Relaxed structures: R-3m PdCoO2(0001) on Cm B4C(010)

11 cells of PdCoO2(0001) on 2 of B4C(010), with [4-510] along [101]; the film is strained by +4.7% and −2.3% in the plane and −0.2% along its normal. The learned potential PET-MAD placed the film on the substrate, for up to three pairs of terminations. DFT then relaxed up to 6 Å on each side of the interface, with the rest of the substrate held and the rest of the film rigid, and the same atoms of each slab alone.

The strained slab of R-3m PdCoO2(0001) alone (22 Co, 44 O and 22 Pd atoms), relaxed in r2SCAN+rVV10:
88
Lattice="0.8306 7.6664 0 -10.0826 0 0 0 0 23.04" pbc="T T F"
O -7.872 0.418 6.644
O -0.463 1.114 6.644
O -3.138 1.811 6.644
O -5.812 2.508 6.644
O -8.486 3.205 6.644
O -1.078 3.902 6.644
O -3.752 4.599 6.644
O -6.427 5.296 6.644
O -9.101 5.993 6.644
O -1.693 6.69 6.644
O -4.367 7.387 6.644
Co -3.625 0.202 7.515
Co -6.3 0.899 7.515
Co -8.974 1.596 7.515
Co -1.565 2.293 7.515
Co -4.24 2.99 7.515
Co -6.914 3.687 7.515
Co -9.588 4.384 7.515
Co -2.18 5.081 7.515
Co -4.854 5.778 7.515
Co -7.529 6.475 7.515
Co -0.12 7.172 7.515
O -9.463 0.001 8.486
O -2.054 0.698 8.486
O -4.729 1.395 8.486
O -7.403 2.092 8.486
O 0.005 2.789 8.486
O -2.669 3.486 8.486
O -5.343 4.183 8.486
O -8.017 4.88 8.486
O -0.609 5.576 8.486
O -3.284 6.274 8.486
O -5.958 6.97 8.486
Pd -2.051 0.682 10.46
Pd -4.725 1.379 10.46
Pd -7.399 2.076 10.46
Pd 0.009 2.773 10.46
Pd -2.666 3.47 10.46
Pd -5.34 4.167 10.46
Pd -8.014 4.864 10.46
Pd -0.606 5.561 10.46
Pd -3.28 6.258 10.46
Pd -5.954 6.955 10.46
Pd -8.629 7.652 10.46
O -2.049 0.671 12.457
O -4.723 1.368 12.457
O -7.397 2.065 12.457
O 0.011 2.762 12.457
O -2.663 3.459 12.457
O -5.338 4.156 12.457
O -8.012 4.853 12.457
O -0.604 5.55 12.457
O -3.278 6.246 12.457
O -5.952 6.943 12.457
O -8.626 7.64 12.457
Co -7.886 0.469 13.401
Co -0.478 1.166 13.401
Co -3.152 1.863 13.401
Co -5.826 2.559 13.401
Co -8.501 3.256 13.401
Co -1.092 3.953 13.401
Co -3.767 4.65 13.401
Co -6.441 5.347 13.401
Co -9.115 6.044 13.401
Co -1.707 6.741 13.401
Co -4.381 7.438 13.401
O -3.641 0.262 14.33
O -6.316 0.959 14.33
O -8.99 1.656 14.33
O -1.581 2.353 14.33
O -4.256 3.05 14.33
O -6.93 3.747 14.33
O 0.478 4.444 14.33
O -2.196 5.141 14.33
O -4.87 5.838 14.33
O -7.545 6.535 14.33
O -0.136 7.232 14.33
Pd -3.648 0.235 16.384
Pd -6.322 0.932 16.384
Pd -8.996 1.629 16.384
Pd -1.588 2.326 16.384
Pd -4.263 3.023 16.384
Pd -6.937 3.72 16.384
Pd 0.472 4.417 16.384
Pd -2.203 5.114 16.384
Pd -4.877 5.811 16.384
Pd -7.551 6.508 16.384
Pd -0.143 7.205 16.384

The interface (144 B, 36 C, 22 Co, 44 O and 22 Pd atoms), relaxed in r2SCAN+rVV10:
268
Lattice="0.8306 7.6664 0 -10.0826 0 0 0 0 40.96" pbc="T T F"
B -8.148 0.155 6.526
B -3.107 0.155 6.526
B -8.437 1.666 6.774
B -3.396 1.666 6.774
B -9.61 0.518 7.154
B -4.569 0.518 7.154
B -7.136 6.344 7.268
B -2.095 6.344 7.268
B -7.037 1.214 7.619
B -1.996 1.214 7.619
C -7.85 2.494 7.919
C -2.809 2.494 7.919
C -5.767 0.466 8.011
C -0.726 0.466 8.011
B -7.181 3.897 8.075
B -2.14 3.897 8.075
C -8.033 5.29 8.072
C -2.992 5.29 8.072
B -5.606 6.657 8.064
B -0.565 6.657 8.064
B -4.647 5.214 8.184
B 0.395 5.214 8.184
B -5.651 4.025 8.948
B -0.61 4.025 8.948
B -7.118 6.535 9.02
B -2.076 6.535 9.02
B -5.028 1.012 9.369
B 0.013 1.012 9.369
B -8.519 1.953 9.359
B -3.478 1.953 9.359
B -7.12 4.85 9.527
B -2.079 4.85 9.527
B -5.651 5.741 9.536
B -0.61 5.741 9.536
B -8.549 0.205 9.906
B -3.508 0.205 9.906
B -5.026 2.73 9.89
B 0.015 2.73 9.89
B -5.047 0.014 10.815
B -0.006 0.014 10.815
B -7.539 1.423 10.795
B -2.498 1.423 10.795
C -5.902 1.492 10.795
C -0.86 1.492 10.795
B -8.513 2.927 10.812
B -3.472 2.927 10.812
C -4.933 6.282 10.844
C 0.108 6.282 10.844
C -7.85 4.367 10.854
C -2.809 4.367 10.854
B -8.925 5.31 10.856
B -3.884 5.31 10.856
B -8.553 0.189 11.722
B -3.511 0.189 11.722
B -5.011 2.734 11.714
B 0.03 2.734 11.714
B -5.003 1.016 12.25
B 0.039 1.016 12.25
B -8.547 1.923 12.236
B -3.506 1.923 12.236
B -7.108 4.849 12.173
B -2.067 4.849 12.173
B -5.611 5.756 12.187
B -0.57 5.756 12.187
B -5.617 4.022 12.701
B -0.575 4.022 12.701
B -7.117 6.567 12.709
B -2.075 6.567 12.709
C -5.735 0.557 13.609
C -0.693 0.557 13.609
B -6.824 1.486 13.609
B -1.782 1.486 13.609
C -7.887 2.435 13.609
C -2.846 2.435 13.609
B -7.147 3.832 13.609
B -2.106 3.832 13.609
C -8.003 5.339 13.609
B -4.614 5.252 13.609
C -2.962 5.339 13.609
B 0.427 5.252 13.609
B -5.578 6.772 13.609
B -0.537 6.772 13.609
B -5.617 4.022 14.518
B -0.575 4.022 14.518
B -7.117 6.567 14.51
B -2.075 6.567 14.51
B -5.003 1.016 14.969
B 0.039 1.016 14.969
B -8.547 1.923 14.983
B -3.506 1.923 14.983
B -7.108 4.849 15.046
B -2.067 4.849 15.046
B -5.611 5.756 15.032
B -0.57 5.756 15.032
B -8.553 0.189 15.496
B -3.511 0.189 15.496
B -5.011 2.734 15.505
B 0.03 2.734 15.505
B -7.55 1.418 16.405
B -2.509 1.418 16.405
C -5.897 1.506 16.405
C -0.856 1.506 16.405
B -8.514 2.938 16.405
B -3.473 2.938 16.405
C -7.84 4.39 16.405
C -2.799 4.39 16.405
B -8.929 5.319 16.405
B -3.888 5.319 16.405
C -4.951 6.268 16.405
C 0.09 6.268 16.405
B -4.211 7.665 16.405
B 0.83 7.665 16.405
B -8.553 0.189 17.314
B -3.511 0.189 17.314
B -5.011 2.734 17.305
B 0.03 2.734 17.305
B -5.003 1.016 17.842
B 0.039 1.016 17.842
B -8.547 1.923 17.828
B -3.506 1.923 17.828
B -7.108 4.849 17.765
B -2.067 4.849 17.765
B -5.611 5.756 17.778
B -0.57 5.756 17.778
B -5.617 4.022 18.292
B -0.575 4.022 18.292
B -7.117 6.567 18.301
B -2.075 6.567 18.301
C -0.685 0.549 19.211
C -5.744 0.55 19.158
B -6.847 1.472 19.191
B -1.765 1.489 19.181
C -7.898 2.434 19.23
C -2.83 2.443 19.17
B -7.153 3.838 19.207
B -2.104 3.841 19.198
B 0.427 5.247 19.215
C -8.005 5.345 19.199
B -4.613 5.258 19.211
C -2.968 5.337 19.205
B -5.579 6.768 19.196
B -0.54 6.762 19.208
B -0.591 4.018 20.135
B -5.627 4.053 20.115
B -7.113 6.58 20.106
B -2.077 6.551 20.115
B -5.016 1.015 20.482
B -3.5 1.946 20.511
B 0.043 0.982 20.586
B -8.543 1.905 20.622
B -2.116 4.842 20.649
B -7.143 4.886 20.626
B -0.569 5.734 20.629
B -5.585 5.777 20.64
B -5.06 2.717 21.035
B -8.581 0.165 21.113
B -3.528 0.197 21.053
B 0.004 2.711 21.139
B -2.441 1.441 21.81
C -5.927 1.48 21.812
B -5.025 0.06 21.942
C -7.916 4.454 21.919
B -7.528 1.426 21.993
C -0.877 1.482 21.967
B -3.515 2.93 21.959
B -8.559 2.977 22.007
C -2.855 4.388 21.989
C 0.019 6.238 21.993
C -4.92 6.292 22.022
B 0.749 7.63 22.028
B -3.97 5.22 22.631
B -8.812 5.531 22.684
B -5.018 2.407 22.766
B -0.001 2.603 22.933
B -7.228 4.116 23.194
B -0.599 5.604 23.246
B -5.733 6.707 23.212
Pd -3.558 0.915 23.427
B -2.09 4.613 23.354
Pd -7.615 7.414 23.375
B -5.441 3.892 23.651
B -0.567 3.929 23.8
Pd -8.094 2.428 24.102
Pd -0.606 0.977 24.37
Pd -4.005 4.913 24.727
Pd -1.794 6.446 24.71
Pd -9.327 5.41 24.823
Pd -5.327 2.388 24.923
Pd -6.64 5.003 24.901
Pd -2.1 3.097 24.97
Pd -5.27 7.412 24.966
O -0.422 1.271 26.666
O -7.792 0.613 26.783
O -3.053 2.043 26.77
O -8.419 3.376 26.753
O -1.04 4.073 26.786
O -3.7 4.828 26.833
O -9.033 6.145 26.771
O -1.65 6.894 26.786
O -4.311 7.609 26.843
O -5.75 2.686 26.878
O -6.39 5.502 26.88
Co -9.386 0.12 27.691
Co -1.963 0.821 27.708
Co -7.348 2.199 27.747
Co 0.083 2.892 27.689
Co -0.539 5.691 27.732
Co -4.631 1.521 27.787
Co -2.584 3.613 27.774
Co -5.261 4.313 27.8
Co -7.957 4.98 27.773
Co -3.202 6.414 27.773
Co -5.895 7.115 27.794
O -3.518 0.339 28.702
O -6.221 1.032 28.717
O -8.918 1.704 28.668
O -1.474 2.404 28.679
O -4.149 3.123 28.716
O -6.849 3.804 28.715
O -9.533 4.478 28.682
O -2.096 5.219 28.702
O -4.777 5.913 28.722
O -7.482 6.613 28.706
O -0.04 7.292 28.672
Pd -3.552 0.335 30.687
Pd -6.227 1.032 30.687
Pd -8.901 1.729 30.687
Pd -1.493 2.426 30.687
Pd -4.167 3.123 30.687
Pd -6.841 3.82 30.687
Pd -9.515 4.517 30.687
Pd -2.107 5.214 30.687
Pd -4.782 5.911 30.687
Pd -7.456 6.608 30.687
Pd -0.047 7.305 30.687
O -3.555 0.35 32.654
O -6.229 1.047 32.654
O -8.903 1.744 32.654
O -1.495 2.441 32.654
O -4.17 3.138 32.654
O -6.844 3.834 32.654
O -9.518 4.532 32.654
O -2.11 5.228 32.654
O -4.784 5.925 32.654
O -7.458 6.622 32.654
O -0.05 7.319 32.654
Co -7.801 0.553 33.627
Co -0.393 1.25 33.627
Co -3.067 1.946 33.627
Co -5.742 2.643 33.627
Co -8.416 3.34 33.627
Co -1.008 4.037 33.627
Co -3.682 4.734 33.627
Co -6.356 5.431 33.627
Co -9.03 6.128 33.627
Co -1.622 6.825 33.627
Co -4.296 7.522 33.627
O -9.373 0.072 34.484
O -1.964 0.769 34.484
O -4.638 1.466 34.484
O -7.313 2.163 34.484
O 0.096 2.86 34.484
O -2.579 3.556 34.484
O -5.253 4.253 34.484
O -7.927 4.95 34.484
O -0.519 5.647 34.484
O -3.193 6.344 34.484
O -5.868 7.041 34.484

The strained slab of R-3m PdCoO2(0001) alone (22 Co, 44 O and 22 Pd atoms), relaxed in r2SCAN+rVV10:
88
Lattice="0.8306 7.6664 0 -10.0826 0 0 0 0 23.04" pbc="T T F"
Pd -7.802 0.518 6.66
Pd -0.393 1.215 6.66
Pd -3.068 1.912 6.66
Pd -5.742 2.609 6.66
Pd -8.416 3.306 6.66
Pd -1.008 4.003 6.66
Pd -3.682 4.7 6.66
Pd -6.356 5.397 6.66
Pd -9.031 6.094 6.66
Pd -1.622 6.791 6.66
Pd -4.297 7.488 6.66
O -7.816 0.56 8.693
O -0.408 1.257 8.693
O -3.083 1.954 8.693
O -5.757 2.651 8.693
O -8.431 3.348 8.693
O -1.023 4.045 8.693
O -3.697 4.742 8.693
O -6.371 5.439 8.693
O -9.045 6.136 8.693
O -1.637 6.832 8.693
O -4.312 7.529 8.693
Co -9.388 0.068 9.639
Co -1.979 0.765 9.639
Co -4.654 1.462 9.639
Co -7.328 2.159 9.639
Co 0.08 2.856 9.639
Co -2.594 3.553 9.64
Co -5.268 4.25 9.639
Co -7.942 4.947 9.639
Co -0.534 5.644 9.639
Co -3.208 6.341 9.639
Co -5.883 7.038 9.639
O -3.549 0.273 10.589
O -6.224 0.97 10.589
O -8.898 1.667 10.589
O -1.49 2.364 10.589
O -4.164 3.061 10.589
O -6.838 3.758 10.589
O -9.512 4.455 10.589
O -2.104 5.152 10.589
O -4.779 5.849 10.589
O -7.453 6.546 10.589
O -0.045 7.243 10.589
Pd -3.551 0.282 12.586
Pd -6.226 0.979 12.586
Pd -8.9 1.676 12.586
Pd -1.492 2.373 12.586
Pd -4.166 3.07 12.586
Pd -6.84 3.767 12.586
Pd -9.515 4.464 12.586
Pd -2.106 5.161 12.586
Pd -4.781 5.858 12.586
Pd -7.455 6.555 12.586
Pd -0.047 7.252 12.586
O -3.554 0.297 14.552
O -6.228 0.994 14.552
O -8.903 1.691 14.552
O -1.494 2.388 14.552
O -4.169 3.085 14.552
O -6.843 3.781 14.552
O -9.517 4.479 14.552
O -2.109 5.175 14.552
O -4.783 5.872 14.552
O -7.457 6.569 14.552
O -0.049 7.266 14.552
Co -7.8 0.5 15.526
Co -0.392 1.197 15.526
Co -3.066 1.893 15.526
Co -5.741 2.591 15.526
Co -8.415 3.287 15.526
Co -1.007 3.984 15.526
Co -3.681 4.681 15.526
Co -6.355 5.378 15.526
Co -9.03 6.075 15.526
Co -1.621 6.772 15.526
Co -4.296 7.469 15.526
O -9.372 0.019 16.382
O -1.963 0.716 16.382
O -4.638 1.413 16.382
O -7.312 2.11 16.382
O 0.096 2.807 16.382
O -2.578 3.503 16.382
O -5.252 4.2 16.382
O -7.927 4.897 16.382
O -0.518 5.594 16.382
O -3.193 6.291 16.382
O -5.867 6.988 16.382

The interface (144 B, 36 C, 22 Co, 44 O and 22 Pd atoms), relaxed in r2SCAN+rVV10:
268
Lattice="0.8306 7.6664 0 -10.0826 0 0 0 0 40.96" pbc="T T F"
B -7.078 4.873 6.634
B -2.037 4.873 6.634
B -5.673 5.702 6.627
B -0.632 5.702 6.627
B -5.674 4.168 7.161
B -0.633 4.168 7.161
B -7.071 6.408 7.17
B -2.03 6.408 7.17
B -6.783 1.477 7.688
B -1.742 1.477 7.688
B -7.187 3.764 7.937
B -2.145 3.764 7.937
B -4.579 5.272 7.947
B 0.462 5.272 7.947
B -5.524 6.823 7.922
B -0.483 6.823 7.922
C -5.774 0.559 8.049
C -0.733 0.559 8.049
C -7.809 2.388 8.04
C -2.768 2.388 8.04
C -8.024 5.303 7.967
C -2.983 5.303 7.967
B -5.618 4.009 8.883
B -0.577 4.009 8.883
B -7.111 6.585 8.88
B -2.07 6.585 8.88
B -5 1.019 9.297
B 0.041 1.019 9.297
B -8.55 1.908 9.304
B -3.508 1.908 9.304
B -7.123 4.847 9.386
B -2.081 4.847 9.386
B -5.606 5.761 9.37
B -0.565 5.761 9.37
B -8.56 0.198 9.847
B -3.519 0.198 9.847
B -5.004 2.723 9.854
B 0.037 2.723 9.854
B -5.045 0.007 10.743
B -0.004 0.007 10.743
B -7.541 1.413 10.746
B -2.5 1.413 10.746
B -8.512 2.926 10.74
B -3.47 2.926 10.74
C -7.828 4.381 10.746
C -2.786 4.381 10.746
C -4.94 6.261 10.739
C 0.101 6.261 10.739
C -5.901 1.499 10.752
C -0.86 1.499 10.752
B -8.908 5.317 10.79
B -3.866 5.317 10.79
B -5.011 2.734 11.644
B 0.03 2.734 11.644
B -8.553 0.189 11.652
B -3.511 0.189 11.652
B -7.108 4.849 12.103
B -2.067 4.849 12.103
B -5.611 5.756 12.117
B -0.57 5.756 12.117
B -5.003 1.016 12.18
B 0.039 1.016 12.18
B -8.547 1.923 12.166
B -3.506 1.923 12.166
B -5.617 4.022 12.63
B -0.575 4.022 12.63
B -7.117 6.567 12.639
B -2.075 6.567 12.639
C -5.735 0.557 13.539
C -0.693 0.557 13.539
B -6.824 1.486 13.539
B -1.782 1.486 13.539
C -7.887 2.435 13.539
C -2.846 2.435 13.539
B -7.147 3.832 13.539
B -2.106 3.832 13.539
C -8.003 5.339 13.539
B -4.614 5.252 13.539
C -2.962 5.339 13.539
B 0.427 5.252 13.539
B -5.578 6.772 13.539
B -0.537 6.772 13.539
B -5.617 4.022 14.448
B -0.575 4.022 14.448
B -7.117 6.567 14.439
B -2.075 6.567 14.439
B -5.003 1.016 14.899
B 0.039 1.016 14.899
B -8.547 1.923 14.912
B -3.506 1.923 14.912
B -7.108 4.849 14.976
B -2.067 4.849 14.976
B -5.611 5.756 14.962
B -0.57 5.756 14.962
B -8.553 0.189 15.426
B -3.511 0.189 15.426
B -5.011 2.734 15.435
B 0.03 2.734 15.435
B -7.55 1.418 16.335
B -2.509 1.418 16.335
C -5.897 1.506 16.335
C -0.856 1.506 16.335
B -8.514 2.938 16.335
B -3.473 2.938 16.335
C -7.84 4.39 16.335
C -2.799 4.39 16.335
B -8.929 5.319 16.335
B -3.888 5.319 16.335
C -4.951 6.268 16.335
C 0.09 6.268 16.335
B -4.211 7.665 16.335
B 0.83 7.665 16.335
B -8.553 0.189 17.244
B -3.511 0.189 17.244
B -5.011 2.734 17.235
B 0.03 2.734 17.235
B -7.108 4.849 17.694
B -2.067 4.849 17.694
B -5.611 5.756 17.708
B -0.57 5.756 17.708
B -5.003 1.016 17.771
B 0.039 1.016 17.771
B -8.547 1.923 17.758
B -3.506 1.923 17.758
B -5.617 4.022 18.222
B -0.575 4.022 18.222
B -7.117 6.567 18.23
B -2.075 6.567 18.23
C -5.742 0.54 19.1
C -0.706 0.543 19.104
B -6.819 1.48 19.096
B -1.789 1.482 19.106
C -7.875 2.434 19.101
C -2.838 2.448 19.111
B -7.146 3.836 19.124
B -2.109 3.852 19.145
C -8.004 5.338 19.143
B -5.586 6.759 19.145
B -4.61 5.251 19.157
C -2.962 5.34 19.16
B 0.431 5.256 19.159
B -0.539 6.756 19.151
B -5.629 4.028 20.017
B -0.583 4.038 20.02
B -7.114 6.55 20.043
B -2.06 6.548 20.045
B -5.016 1.008 20.434
B 0.024 1.004 20.438
B -8.55 1.897 20.438
B -3.52 1.935 20.455
B -7.108 4.844 20.587
B -5.614 5.725 20.612
B -0.554 5.739 20.646
B -2.047 4.84 20.654
B 0.002 2.742 20.922
B -8.575 0.177 21.001
B -3.516 0.184 20.969
B -5.03 2.747 20.955
B -7.555 1.405 21.842
C -5.923 1.479 21.796
C -0.886 1.528 21.796
B -8.544 2.975 21.785
B -4.234 7.603 21.849
B -2.521 1.449 21.857
B -3.502 2.978 21.878
C -7.909 4.391 21.859
C -4.856 6.19 21.914
B 0.795 7.642 21.902
C -2.813 4.379 21.974
C 0.173 6.22 21.992
B -3.809 5.333 22.499
B 0.011 2.727 22.647
B -8.746 5.423 22.577
B -3.558 0.252 22.724
B -5.095 2.672 22.69
B -8.57 0.211 22.833
B -5.06 0.997 23.202
B -0.151 1.085 23.241
B -8.528 2.057 23.221
B -3.546 1.918 23.26
Pd -7.062 3.672 23.661
Pd -2.387 4.359 24.145
Pd -0.25 6.275 24.141
Pd -5.01 5.427 24.235
Pd -7.656 6.198 24.27
Pd -1.847 1.498 24.523
Pd 0.171 3.58 24.479
Pd -2.751 7.038 24.534
Pd -6.267 0.336 24.661
Pd -4.824 2.689 24.77
Pd -8.956 1.006 24.866
O -2.274 4.33 26.52
O -4.956 5.055 26.54
O -0.221 6.433 26.538
O -1.654 1.547 26.648
O -6.985 2.944 26.611
O -9.666 3.658 26.611
O -7.611 5.753 26.573
O -2.904 7.124 26.648
O -6.413 0.157 26.727
O -4.327 2.25 26.69
O -9.068 0.854 26.791
Co -1.17 3.169 27.548
Co -3.832 3.866 27.545
Co -6.517 4.55 27.53
Co -9.194 5.254 27.531
Co -1.779 5.925 27.528
Co -0.579 0.349 27.596
Co -3.231 1.052 27.595
Co -5.908 1.771 27.62
Co -8.564 2.493 27.606
Co -4.457 6.629 27.586
Co -7.135 7.309 27.636
O -4.795 0.563 28.545
O -0.085 1.988 28.541
O -2.738 2.681 28.517
O -5.406 3.388 28.52
O -8.081 4.085 28.51
O -0.676 4.754 28.497
O -3.339 5.438 28.502
O -6.022 6.117 28.526
O -8.729 6.82 28.53
O -1.306 7.512 28.517
O -7.475 1.287 28.557
Pd -4.803 0.587 30.512
Pd -7.478 1.284 30.512
Pd -0.069 1.981 30.512
Pd -2.744 2.678 30.512
Pd -5.418 3.375 30.512
Pd -8.092 4.072 30.512
Pd -0.684 4.769 30.512
Pd -3.358 5.466 30.512
Pd -6.032 6.163 30.512
Pd -8.707 6.86 30.512
Pd -1.298 7.557 30.512
O -4.806 0.602 32.478
O -7.48 1.299 32.478
O -0.072 1.996 32.478
O -2.746 2.692 32.478
O -5.42 3.389 32.478
O -8.095 4.086 32.478
O -0.686 4.783 32.478
O -3.361 5.48 32.478
O -6.035 6.177 32.478
O -8.709 6.874 32.478
O -1.301 7.571 32.478
Co -6.378 0.108 33.452
Co -9.052 0.804 33.452
Co -1.644 1.502 33.452
Co -4.318 2.198 33.452
Co -6.992 2.895 33.452
Co -9.667 3.592 33.452
Co -2.259 4.289 33.452
Co -4.933 4.986 33.452
Co -7.607 5.683 33.452
Co -0.199 6.38 33.452
Co -2.873 7.077 33.452
O -0.541 0.324 34.308
O -3.215 1.021 34.308
O -5.889 1.717 34.308
O -8.564 2.414 34.308
O -1.156 3.111 34.308
O -3.83 3.808 34.308
O -6.504 4.505 34.308
O -9.178 5.202 34.308
O -1.77 5.899 34.308
O -4.444 6.596 34.308
O -7.119 7.293 34.308
